Relaxed structures from a DFT study of interstitial O in amorphous In-Ga-Zn oxide (In:Ga:Zn = 1:3:2)

They can include metastable forms and reference structures, such as a clean host or a free molecule. Learned potentials proposed many of the starting structures, and made any amorphous part.

A periodic cell (Ga36In12O97Zn24), relaxed in r2SCAN:
169
Lattice="12.8171 0 0 0 12.8171 0 0 0 12.8171" pbc="T T T"
O 12.734 0.441 0.021
Ga 3.28 10.239 0.129
O 12.542 10.756 0.421
O 2.881 12.019 0.372
O 4.929 9.461 0.535
Ga 2.891 5.067 0.736
Ga 12.803 5.146 0.717
O 11.745 6.666 0.672
O 6.331 7.097 0.757
Ga 9.747 0.573 0.933
O 12.587 3.27 0.934
Zn 4.448 7.591 0.886
O 6.01 12.229 0.967
Ga 4.349 2.691 1.204
In 0.316 8.862 1.155
Ga 9.386 9.104 1.189
Zn 7.73 3.321 1.629
O 2.398 9.489 1.593
Zn 6.259 10.337 1.569
O 8.31 1.32 1.704
O 4.329 4.491 1.722
O 9.011 7.325 1.654
Ga 12.546 12.139 1.697
O 1.444 5.447 1.77
O 11.055 9.123 2.009
O 8.136 10.141 2.042
Zn 2.705 0.079 2.07
Ga 6.657 0.672 2.105
O 6.023 2.444 2.307
Ga 7.306 7.038 2.302
O 10.806 12.623 2.26
O 3.45 1.754 2.518
Ga 0.145 2.371 2.53
O 0.777 0.64 2.571
O 3.831 6.953 2.566
In 10.919 6.968 2.605
O 8.875 4.312 2.852
O 11.716 5.069 2.853
O 0.456 7.801 2.945
O 6.557 5.496 3.039
O 11.215 2.228 3.229
Ga 3.232 10.159 3.196
O 5.064 10.451 3.15
O 0.128 11.008 3.221
Ga 4.661 5.454 3.392
Ga 2.248 7.431 3.378
Ga 10.514 3.886 3.515
Zn 0.665 5.162 3.675
O 2.742 11.847 3.721
O 7.262 8.181 3.768
O 6.157 0.359 3.859
O 0.988 3.267 3.855
Ga 8.252 9.731 3.889
Ga 10.852 0.556 3.985
In 11.567 9.668 4.037
Ga 5.725 2.206 4.295
Ga 7.716 4.734 4.275
In 2.778 2.471 4.414
O 10.493 7.802 4.41
O 2.72 8.903 4.395
O 4.47 3.72 4.482
O 2.254 5.936 4.481
Ga 5.661 11.508 4.526
Ga 0.986 12.166 4.499
O 9.767 10.578 4.558
O 7.27 3.049 4.898
O 7.27 10.792 5.039
O 9.387 0.741 5.065
O 4.91 6.294 5.087
O 12.139 0.035 5.17
O 10.155 4.097 5.296
Zn 6.485 7.378 5.349
O 1.847 0.93 5.411
O 12.737 5.761 5.714
O 7.793 5.894 5.652
O 4.712 1.46 5.878
Zn 11.621 7.402 5.883
O 12.447 9.183 5.9
Zn 1.638 9.261 5.928
In 8.836 11.819 6.033
In 8.988 2.512 6.11
O 4.717 11.223 6.057
Ga 1.681 6.003 6.228
O 1.428 11.191 6.17
In 3.177 12.504 6.412
In 4.561 4.912 6.508
Zn 12.732 1.073 6.754
O 2.498 4.427 6.862
In 11.555 4.504 6.874
O 2.055 7.622 7.008
O 6.404 8.28 7.036
Zn 8.929 5.856 7.103
Zn 5.424 9.903 7.23
O 7.631 1.538 7.322
Ga 5.8 1.911 7.3
O 11.352 2.401 7.254
Zn 12.4 10.562 7.32
O 10.702 6.594 7.449
O 5.814 3.741 7.579
O 10.191 11.11 7.63
O 7.416 11.992 7.688
O 9.277 3.834 7.816
O 1.347 1.712 8.03
O 7.19 10.571 8.068
O 4.475 6.324 8.249
Ga 1.649 3.508 8.294
O 12.525 12.4 8.29
O 0.117 4.53 8.464
Ga 3.182 7.737 8.454
O 3.907 9.456 8.548
O 3.065 12.294 8.495
Zn 7.358 3.934 8.717
In 6.358 7.137 8.697
O 12.342 9.09 8.748
Ga 8.914 10.189 8.668
O 7.936 5.822 8.829
Ga 10.402 2.692 8.86
Ga 11.066 7.803 8.876
O 5.57 1.271 8.993
Ga 1.361 0.125 9.109
O 9.319 8.53 9.235
Ga 10.823 12.189 9.213
In 7.685 0.697 9.325
O 9.929 0.998 9.328
Zn 4 0.757 9.796
O 2.742 3.741 9.768
Ga 3.366 10.772 9.849
O 2.48 6.81 9.862
Zn 3.881 5.328 10.022
Zn 9.485 5.575 10.022
O 9.011 11.497 9.96
O 7.711 2.709 10.17
O 11.25 6.57 10.231
O 10.449 3.865 10.324
Zn 12.391 4.771 10.332
O 1.563 11.303 10.302
Zn 0.287 9.797 10.392
O 11.632 11.197 10.562
O 2.245 1.051 10.661
O 6.37 7.693 10.653
O 5.54 4.806 10.828
O 4.588 11.943 10.81
O 0.155 2.83 10.963
Zn 8.323 8.415 11.026
Ga 2.004 2.851 11.213
O 3.485 9.512 11.247
O 7.188 0.179 11.348
Zn 6.161 3.038 11.376
Ga 1.713 7.015 11.498
Zn 5.482 9.205 11.465
Zn 9.051 3.046 11.59
O 8.83 6.58 11.57
Ga 8.159 11.481 11.606
O 0.728 5.423 11.799
O 7.325 9.909 11.819
O 0.708 8.511 11.881
In 6.873 5.901 11.997
Zn 10.7 7.176 12.015
Zn 1.456 12.486 11.952
Ga 5.483 0.036 12.127
Ga 11.02 10.784 12.192
O 10.069 9.133 12.256
Ga 12.097 2.09 12.371
O 5.095 1.832 12.472
O 3.225 6.566 12.525
O 10.275 1.902 12.572
O 7.615 3.944 12.637
O 2.816 3.342 12.781
O 9.58 11.819 12.763

A periodic cell (Ga36In12O97Zn24), relaxed in HSE06:
169
Lattice="12.8171 0 0 0 12.8171 0 0 0 12.8171" pbc="T T T"
O 12.738 0.442 0.024
Ga 3.304 10.249 0.129
O 12.523 10.77 0.435
O 2.871 12.013 0.363
O 4.941 9.454 0.536
Ga 2.894 5.061 0.74
Ga 12.811 5.125 0.698
O 11.681 6.567 0.661
O 6.339 7.084 0.766
Ga 9.738 0.572 0.93
O 12.568 3.261 0.946
Zn 4.457 7.584 0.904
O 6.021 12.241 0.948
Ga 4.354 2.69 1.192
In 0.352 8.915 1.169
Ga 9.4 9.089 1.202
Zn 7.736 3.325 1.628
O 2.423 9.506 1.593
Zn 6.261 10.354 1.565
O 8.3 1.318 1.688
O 4.329 4.48 1.721
O 9.017 7.325 1.679
Ga 12.53 12.153 1.703
O 1.438 5.404 1.763
O 11.077 9.105 2
O 8.143 10.124 2.04
Zn 2.686 0.071 2.06
Ga 6.649 0.684 2.095
O 6.024 2.448 2.309
Ga 7.312 7.039 2.311
O 10.798 12.649 2.267
O 3.457 1.738 2.486
Ga 0.139 2.375 2.538
O 0.766 0.644 2.57
O 3.832 6.929 2.576
In 10.947 6.958 2.588
O 8.878 4.298 2.868
O 11.721 5.074 2.909
O 0.489 7.792 2.893
O 6.565 5.495 3.042
Ga 3.247 10.159 3.199
O 5.071 10.47 3.153
O 0.1 11.015 3.229
O 11.222 2.242 3.254
Ga 4.674 5.435 3.391
Ga 2.26 7.428 3.383
Ga 10.515 3.896 3.538
Zn 0.686 5.142 3.675
O 2.725 11.833 3.701
O 6.158 0.365 3.844
O 1.018 3.251 3.846
O 7.25 8.186 3.771
Ga 8.236 9.732 3.884
Ga 10.861 0.574 3.995
In 11.556 9.661 4.033
Ga 5.737 2.208 4.3
Ga 7.718 4.732 4.278
In 2.794 2.434 4.371
O 10.53 7.793 4.383
O 2.724 8.904 4.388
O 4.457 3.701 4.475
O 2.233 5.957 4.503
Ga 5.67 11.525 4.527
Ga 0.988 12.163 4.502
O 9.76 10.547 4.564
O 7.274 3.054 4.906
O 7.281 10.818 5.026
O 9.407 0.735 5.093
O 4.923 6.258 5.091
O 12.155 0.058 5.168
O 10.154 4.081 5.316
O 1.891 0.915 5.394
Zn 6.484 7.368 5.36
O 7.818 5.907 5.632
O 12.732 5.75 5.749
O 4.742 1.452 5.869
Zn 11.621 7.394 5.876
O 12.446 9.184 5.888
Zn 1.636 9.258 5.92
In 8.856 11.805 6.022
In 8.986 2.512 6.114
O 4.723 11.229 6.051
Ga 1.667 6.012 6.246
O 1.43 11.191 6.165
In 3.176 12.487 6.41
In 4.537 4.905 6.512
Zn 12.702 1.071 6.776
O 2.494 4.455 6.889
In 11.544 4.503 6.889
O 2.054 7.629 7.022
O 6.393 8.278 7.049
Zn 8.923 5.857 7.104
Zn 5.424 9.91 7.241
O 7.632 1.579 7.341
Ga 5.8 1.92 7.294
O 11.34 2.411 7.272
Zn 12.383 10.548 7.324
O 10.696 6.601 7.448
O 5.793 3.748 7.574
O 10.194 11.109 7.625
O 7.45 11.99 7.68
O 9.279 3.842 7.815
O 1.337 1.714 8.02
O 7.213 10.605 8.047
Ga 1.639 3.507 8.293
O 4.47 6.332 8.252
O 12.518 12.4 8.303
O 0.104 4.517 8.468
Ga 3.183 7.743 8.462
O 3.056 12.298 8.484
O 3.904 9.464 8.556
Zn 7.361 3.921 8.694
In 6.349 7.128 8.697
Ga 8.922 10.191 8.661
O 7.919 5.818 8.819
O 12.329 9.087 8.756
Ga 10.382 2.691 8.865
Ga 11.056 7.801 8.876
O 5.568 1.268 8.978
Ga 1.36 0.128 9.1
O 9.315 8.535 9.224
Ga 10.818 12.186 9.223
In 7.678 0.715 9.313
O 9.919 0.993 9.324
Zn 3.994 0.754 9.777
O 2.729 3.741 9.765
O 2.495 6.836 9.884
Ga 3.363 10.78 9.854
Zn 3.875 5.326 10.016
Zn 9.473 5.578 10.015
O 9.03 11.484 9.957
O 7.71 2.713 10.167
O 11.233 6.572 10.227
O 10.437 3.864 10.32
Zn 12.382 4.774 10.331
O 1.564 11.303 10.29
Zn 0.282 9.798 10.399
O 2.23 1.058 10.644
O 6.366 7.691 10.641
O 11.629 11.198 10.576
O 4.576 11.962 10.811
O 5.529 4.824 10.854
O 0.152 2.838 10.987
Zn 8.315 8.414 11.014
Ga 1.997 2.854 11.21
O 7.19 0.166 11.315
O 3.498 9.531 11.252
Zn 6.171 3.062 11.38
Ga 1.715 7.02 11.515
Zn 5.488 9.203 11.46
Zn 9.052 3.05 11.594
O 8.809 6.581 11.56
Ga 8.169 11.481 11.59
O 0.731 5.431 11.791
O 7.325 9.919 11.788
O 0.706 8.511 11.906
Zn 1.458 12.492 11.941
In 6.869 5.908 12.001
Zn 10.682 7.166 12.016
Ga 5.498 0.048 12.111
Ga 11.01 10.778 12.198
O 10.064 9.131 12.268
Ga 12.094 2.084 12.382
O 5.112 1.837 12.469
O 10.274 1.892 12.569
O 7.622 3.958 12.637
O 3.212 6.572 12.552
O 2.824 3.345 12.767
O 9.575 11.82 12.76

A periodic cell (Ga36In12O97Zn24, charge -1, net moment 1 μB), relaxed in r2SCAN:
169
Lattice="12.8171 0 0 0 12.8171 0 0 0 12.8171" pbc="T T T"
O 12.791 0.522 0.016
Ga 3.287 10.282 0.001
O 4.996 9.544 0.241
O 12.612 10.879 0.365
O 2.954 12.084 0.354
O 11.452 6.316 0.533
Ga 0.018 5.149 0.599
Ga 2.891 5.123 0.716
O 6.295 7.105 0.781
Zn 4.452 7.681 0.818
Ga 9.763 0.623 0.923
O 12.615 3.295 0.967
Ga 9.229 9.14 0.99
O 5.958 12.195 1.027
Ga 4.319 2.725 1.242
In 0.345 9.079 1.229
O 2.466 9.527 1.514
Zn 6.282 10.299 1.544
O 8.911 7.391 1.596
O 8.285 1.327 1.659
Zn 7.742 3.339 1.676
O 1.419 5.462 1.728
Ga 12.543 12.228 1.679
O 4.285 4.528 1.759
O 10.994 9.141 1.879
Zn 2.712 0.119 2.072
Ga 6.632 0.689 2.082
O 8.146 10.178 2.117
O 6.011 2.467 2.301
Ga 7.262 7.064 2.338
O 10.811 12.686 2.261
In 10.832 6.972 2.419
O 3.864 7.038 2.528
O 0.77 0.677 2.598
O 3.416 1.801 2.558
Ga 0.115 2.413 2.58
O 0.45 7.783 2.813
O 8.838 4.307 2.944
O 11.653 5.139 2.991
O 6.519 5.506 3.068
O 5.029 10.39 3.078
Ga 3.203 10.155 3.162
O 0.097 10.993 3.154
O 11.186 2.276 3.284
Ga 2.232 7.43 3.282
Ga 4.61 5.509 3.422
Ga 10.486 3.937 3.631
Zn 0.636 5.197 3.638
O 2.72 11.843 3.686
O 6.074 0.364 3.813
O 7.252 8.173 3.824
O 0.96 3.3 3.91
Ga 8.253 9.733 3.917
Ga 10.818 0.581 4.008
In 11.464 9.673 3.969
Ga 5.677 2.188 4.297
Ga 7.639 4.726 4.329
O 10.479 7.777 4.277
O 2.616 8.906 4.325
O 2.304 5.916 4.367
Ga 5.598 11.49 4.444
In 2.755 2.522 4.482
O 4.48 3.718 4.506
Ga 0.961 12.168 4.473
O 9.732 10.563 4.671
O 7.222 3.012 4.942
O 7.221 10.859 4.949
O 9.356 0.714 5.075
O 4.884 6.3 5.134
O 12.139 0.066 5.153
O 1.843 0.923 5.405
O 10.112 4.086 5.422
Zn 6.461 7.405 5.421
O 0.022 5.785 5.695
Zn 11.589 7.338 5.738
O 7.682 5.827 5.751
O 12.391 9.155 5.826
O 4.704 1.421 5.889
Zn 1.583 9.23 5.909
O 4.702 11.203 6.007
Ga 1.814 6.006 6.146
O 1.389 11.169 6.115
In 8.673 11.843 6.135
In 8.9 2.439 6.159
In 3.157 12.463 6.385
In 4.728 4.871 6.562
Zn 12.708 1.108 6.761
O 2.604 4.424 6.806
In 11.665 4.519 6.855
O 2.169 7.618 6.944
O 6.498 8.412 7.031
O 7.642 1.052 7.217
Zn 8.893 5.668 7.166
Zn 12.315 10.575 7.239
Ga 5.862 1.734 7.292
O 11.334 2.465 7.319
Zn 5.705 10.133 7.273
O 10.708 6.505 7.354
O 5.851 3.555 7.634
O 7.397 11.115 7.737
O 10.165 11.166 7.663
O 8.982 3.654 7.882
O 1.355 1.77 8.018
O 4.641 6.35 8.222
O 12.531 12.451 8.233
Ga 1.746 3.556 8.268
O 0.224 4.588 8.433
Ga 3.312 7.739 8.389
O 3.038 12.275 8.458
O 3.966 9.474 8.568
Ga 8.687 10.199 8.648
Ga 11.149 7.813 8.697
O 12.466 9.087 8.657
In 6.482 7.38 8.791
Ga 10.284 2.702 8.863
O 7.914 5.856 8.879
O 5.627 1.005 8.954
Zn 7.157 4.017 8.999
Ga 1.367 0.163 9.065
O 9.501 8.615 9.054
Ga 10.82 12.188 9.137
O 9.899 0.976 9.339
In 7.692 0.538 9.385
O 2.834 3.804 9.743
Zn 4.032 0.595 9.784
O 2.566 6.838 9.808
O 7.036 9.198 9.849
Ga 3.262 10.633 9.869
Zn 4.021 5.41 10.005
O 8.891 11.477 10.008
Zn 9.515 5.671 10.109
O 11.297 6.611 10.107
O 7.679 2.559 10.249
O 10.428 3.905 10.29
Zn 12.464 4.835 10.28
Zn 0.288 9.854 10.322
O 1.506 11.403 10.272
O 11.617 11.231 10.498
O 2.313 1.095 10.633
O 5.67 4.645 10.734
O 5.703 7.318 10.788
Zn 8.722 8.474 10.918
O 4.47 11.75 10.891
O 0.219 2.929 10.991
Ga 2.085 2.896 11.168
O 2.897 9.391 11.268
Ga 1.831 7.215 11.435
O 7.04 12.787 11.395
Zn 6.196 2.913 11.508
O 8.688 6.662 11.503
Zn 6 9.107 11.477
Zn 9.068 3.078 11.584
O 0.787 5.568 11.732
Ga 8.167 11.401 11.714
Zn 11.429 7.465 11.845
O 0.427 8.429 11.88
Zn 1.501 12.554 11.933
In 6.863 5.876 12.028
O 10.291 9.122 12.143
Ga 11.076 10.834 12.152
Ga 5.334 12.744 12.203
Ga 12.138 2.16 12.373
O 7.761 9.738 12.379
O 5.05 1.756 12.536
O 3.236 6.626 12.523
O 10.311 1.955 12.576
O 7.619 3.928 12.673
O 9.652 11.871 12.746
O 2.866 3.4 12.752

A periodic cell (Ga36In12O97Zn24, charge -1, net moment 1 μB), relaxed in HSE06:
169
Lattice="12.8171 0 0 0 12.8171 0 0 0 12.8171" pbc="T T T"
O 12.764 0.496 0.005
Ga 3.28 10.281 0.025
O 4.982 9.549 0.284
O 2.91 12.065 0.347
O 12.603 10.864 0.396
O 11.457 6.317 0.539
Ga 0.009 5.138 0.6
Ga 2.885 5.112 0.721
O 6.286 7.08 0.776
Zn 4.447 7.674 0.833
Ga 9.753 0.62 0.928
O 12.595 3.287 0.956
Ga 9.236 9.127 0.98
O 5.95 12.215 1.028
Ga 4.329 2.72 1.225
In 0.35 9.057 1.219
O 2.457 9.518 1.527
O 8.91 7.386 1.598
Zn 6.276 10.325 1.558
O 8.275 1.318 1.66
Zn 7.738 3.334 1.679
O 1.409 5.427 1.723
Ga 12.526 12.219 1.696
O 4.27 4.512 1.768
O 11.002 9.122 1.879
Zn 2.678 0.104 2.055
Ga 6.617 0.707 2.084
O 8.152 10.162 2.095
O 6.005 2.475 2.307
Ga 7.259 7.056 2.326
O 10.8 12.7 2.273
In 10.827 6.967 2.413
O 3.399 1.786 2.498
O 3.864 7.017 2.543
O 0.749 0.687 2.578
Ga 0.093 2.415 2.567
O 0.477 7.777 2.795
O 8.836 4.291 2.956
O 11.641 5.143 2.998
O 6.524 5.499 3.063
O 5.016 10.404 3.084
Ga 3.198 10.151 3.164
O 0.062 11.015 3.191
O 11.178 2.286 3.286
Ga 2.243 7.432 3.299
Ga 4.62 5.486 3.412
Ga 10.482 3.943 3.643
Zn 0.634 5.197 3.635
O 2.693 11.829 3.662
O 6.04 0.378 3.803
O 7.238 8.177 3.799
O 0.956 3.296 3.884
Ga 8.24 9.73 3.892
Ga 10.832 0.601 4.017
In 11.463 9.657 3.964
Ga 5.681 2.176 4.342
Ga 7.636 4.714 4.325
O 10.505 7.766 4.264
O 2.628 8.906 4.333
In 2.74 2.492 4.389
O 2.282 5.929 4.386
Ga 5.589 11.504 4.438
O 4.454 3.666 4.513
Ga 0.967 12.169 4.494
O 9.725 10.516 4.677
O 7.235 10.908 4.878
O 7.227 3.01 4.961
O 9.381 0.713 5.104
O 4.9 6.229 5.129
O 12.163 0.116 5.16
O 1.906 0.914 5.37
O 10.124 4.061 5.434
Zn 6.459 7.374 5.391
O 0.012 5.774 5.713
O 7.73 5.846 5.71
Zn 11.597 7.34 5.74
O 12.399 9.159 5.815
O 4.764 1.387 5.936
Zn 1.591 9.241 5.913
O 4.703 11.204 5.998
O 1.399 11.184 6.129
In 8.698 11.821 6.096
In 8.902 2.438 6.176
Ga 1.796 6.018 6.159
In 3.18 12.476 6.391
In 4.687 4.845 6.574
Zn 12.676 1.119 6.796
O 2.592 4.46 6.841
In 11.656 4.524 6.866
O 2.162 7.622 6.959
O 6.434 8.373 7
Zn 8.893 5.674 7.155
Zn 5.726 10.12 7.236
Zn 12.317 10.573 7.239
O 7.672 1.066 7.269
Ga 5.891 1.736 7.334
O 11.325 2.484 7.347
O 10.71 6.514 7.359
O 5.848 3.565 7.635
O 7.464 11.031 7.64
O 10.217 11.199 7.66
O 8.987 3.665 7.883
O 1.358 1.774 7.996
O 4.626 6.343 8.226
Ga 1.729 3.555 8.266
O 12.55 12.469 8.258
O 0.207 4.577 8.438
Ga 3.302 7.74 8.404
O 3.058 12.302 8.451
O 3.943 9.475 8.581
Ga 8.769 10.231 8.602
Ga 11.149 7.818 8.702
O 12.462 9.087 8.653
In 6.467 7.37 8.755
Ga 10.275 2.72 8.881
O 7.911 5.876 8.861
O 5.663 1.039 9.007
Zn 7.154 4.037 8.999
Ga 1.392 0.175 9.057
O 9.508 8.636 9.054
Ga 10.852 12.214 9.149
In 7.732 0.601 9.429
O 9.931 0.992 9.377
O 2.814 3.787 9.738
Zn 4.047 0.588 9.785
O 2.572 6.838 9.826
O 6.993 9.146 9.851
Ga 3.274 10.631 9.89
Zn 4.009 5.37 9.975
O 8.866 11.497 9.974
Zn 9.514 5.693 10.096
O 11.293 6.626 10.109
O 1.522 11.399 10.25
O 7.714 2.597 10.258
O 10.428 3.926 10.296
Zn 12.448 4.824 10.283
Zn 0.295 9.858 10.312
O 11.608 11.221 10.505
O 2.305 1.093 10.623
O 5.675 4.67 10.74
O 5.742 7.362 10.767
Zn 8.69 8.483 10.905
O 4.494 11.764 10.899
O 0.215 2.913 11.002
Ga 2.075 2.888 11.167
O 2.918 9.409 11.286
Ga 1.818 7.182 11.445
O 7.081 12.803 11.412
Zn 6.209 2.944 11.505
O 8.679 6.668 11.493
Zn 5.962 9.155 11.503
Zn 9.085 3.109 11.614
O 0.769 5.558 11.735
Ga 8.193 11.401 11.698
Zn 11.426 7.468 11.851
O 0.438 8.421 11.884
Zn 1.486 12.547 11.919
In 6.87 5.883 12.019
O 10.292 9.127 12.148
Ga 11.086 10.831 12.165
Ga 5.376 12.761 12.193
Ga 12.13 2.139 12.374
O 7.771 9.749 12.351
O 5.069 1.766 12.523
O 3.218 6.623 12.544
O 10.306 1.952 12.588
O 2.878 3.405 12.733
O 7.625 3.95 12.683
O 9.665 11.877 12.738

A periodic cell (Ga36In12O97Zn24, charge -2), relaxed in r2SCAN:
169
Lattice="12.8171 0 0 0 12.8171 0 0 0 12.8171" pbc="T T T"
O 12.808 0.518 0.014
Ga 3.294 10.276 0.012
O 4.996 9.543 0.246
O 12.606 10.873 0.37
O 2.967 12.085 0.356
O 11.441 6.308 0.533
Ga 0.007 5.141 0.603
Ga 2.881 5.118 0.728
O 6.288 7.075 0.772
Zn 4.454 7.673 0.8
Ga 9.76 0.612 0.912
O 12.608 3.287 0.964
Ga 9.215 9.147 0.98
O 5.967 12.193 1.028
Ga 4.323 2.724 1.237
In 0.348 9.071 1.224
O 2.465 9.535 1.529
Zn 6.289 10.294 1.531
O 8.289 1.333 1.645
O 8.902 7.402 1.6
Zn 7.737 3.36 1.666
O 1.405 5.447 1.735
Ga 12.547 12.226 1.675
O 4.286 4.528 1.757
O 10.996 9.131 1.874
Zn 2.716 0.124 2.07
Ga 6.638 0.696 2.071
O 8.15 10.188 2.127
O 6.016 2.473 2.299
Ga 7.251 7.061 2.327
O 10.814 12.688 2.255
In 10.814 6.968 2.413
O 3.865 7.036 2.527
O 0.774 0.678 2.593
O 3.423 1.804 2.559
Ga 0.123 2.413 2.579
O 0.462 7.79 2.821
O 8.848 4.319 2.928
O 11.655 5.14 2.983
O 6.527 5.497 3.065
O 5.042 10.399 3.082
Ga 3.216 10.163 3.171
O 0.097 11 3.157
O 11.192 2.274 3.278
Ga 2.245 7.444 3.297
Ga 4.624 5.511 3.422
Ga 10.491 3.934 3.619
Zn 0.635 5.205 3.644
O 2.724 11.851 3.681
O 6.099 0.371 3.809
O 7.247 8.17 3.821
O 0.972 3.306 3.901
Ga 8.255 9.725 3.917
Ga 10.817 0.581 4.006
In 11.477 9.661 3.958
Ga 5.69 2.202 4.294
Ga 7.66 4.738 4.327
O 10.479 7.772 4.273
O 2.627 8.919 4.34
O 2.298 5.931 4.38
Ga 5.628 11.5 4.44
In 2.767 2.532 4.487
O 4.486 3.735 4.5
Ga 0.965 12.175 4.475
O 9.745 10.555 4.655
O 7.24 3.023 4.927
O 7.235 10.842 4.974
O 12.145 0.082 5.15
O 9.361 0.708 5.081
O 4.902 6.316 5.129
O 1.854 0.932 5.398
O 10.114 4.078 5.405
Zn 6.48 7.419 5.448
O 0.006 5.78 5.694
O 7.722 5.857 5.732
Zn 11.573 7.338 5.746
O 12.385 9.154 5.826
O 4.712 1.44 5.874
Zn 1.574 9.246 5.923
O 4.715 11.22 5.995
O 1.399 11.18 6.102
In 8.908 2.446 6.164
Ga 1.792 6.012 6.156
In 8.729 11.815 6.151
In 3.16 12.466 6.378
In 4.712 4.907 6.575
Zn 12.681 1.105 6.783
O 2.594 4.431 6.801
In 11.64 4.522 6.864
O 2.151 7.625 6.946
O 6.525 8.43 7.061
O 7.638 1.096 7.212
Zn 8.862 5.684 7.203
Zn 5.758 10.167 7.232
Zn 12.226 10.559 7.249
Ga 5.864 1.765 7.285
O 11.314 2.467 7.319
O 10.704 6.504 7.357
O 5.857 3.584 7.609
O 10.201 11.153 7.641
O 7.411 11.202 7.739
O 8.987 3.686 7.88
O 1.345 1.789 8.017
O 4.627 6.379 8.207
O 12.526 12.458 8.243
Ga 1.747 3.573 8.278
O 0.215 4.597 8.429
Ga 3.293 7.749 8.396
O 3.033 12.294 8.446
O 3.949 9.481 8.573
Ga 11.165 7.812 8.703
O 12.501 9.071 8.656
Ga 8.528 10.139 8.739
O 5.623 1.029 8.943
Ga 10.255 2.702 8.867
O 7.885 5.877 8.896
In 6.454 7.438 8.867
Ga 1.36 0.171 9.055
Zn 7.093 4.037 9.052
O 9.552 8.631 9.054
Ga 10.787 12.155 9.14
O 9.897 0.968 9.316
In 7.691 0.52 9.357
O 2.831 3.846 9.749
Zn 4.03 0.607 9.771
O 2.544 6.847 9.81
O 7.155 9.258 9.823
Ga 3.26 10.632 9.879
Zn 4.083 5.483 10.045
O 8.927 11.487 10.005
Zn 9.499 5.667 10.108
O 11.294 6.599 10.109
O 7.711 2.529 10.235
O 10.428 3.903 10.294
Zn 12.449 4.826 10.278
Zn 0.303 9.86 10.317
O 1.513 11.417 10.267
O 11.632 11.227 10.502
O 2.316 1.112 10.627
O 5.69 4.535 10.672
O 5.62 7.241 10.794
Zn 8.732 8.436 10.906
O 4.451 11.768 10.877
O 0.222 2.927 10.989
Ga 2.093 2.915 11.157
O 2.869 9.404 11.281
Ga 1.812 7.201 11.437
O 7.026 12.751 11.372
Zn 6.217 2.853 11.501
O 8.673 6.637 11.52
Zn 6.021 9 11.482
Zn 9.067 3.073 11.585
O 0.771 5.557 11.736
Ga 8.163 11.372 11.696
Zn 11.42 7.457 11.843
O 0.416 8.42 11.888
Zn 1.524 12.565 11.925
In 6.803 5.863 11.962
O 10.29 9.112 12.141
Ga 11.075 10.822 12.146
Ga 5.329 12.722 12.202
Ga 12.144 2.15 12.367
O 7.764 9.724 12.404
O 5.054 1.733 12.55
O 3.203 6.625 12.542
O 10.318 1.94 12.564
O 7.611 3.921 12.661
O 9.645 11.856 12.743
O 2.865 3.396 12.756
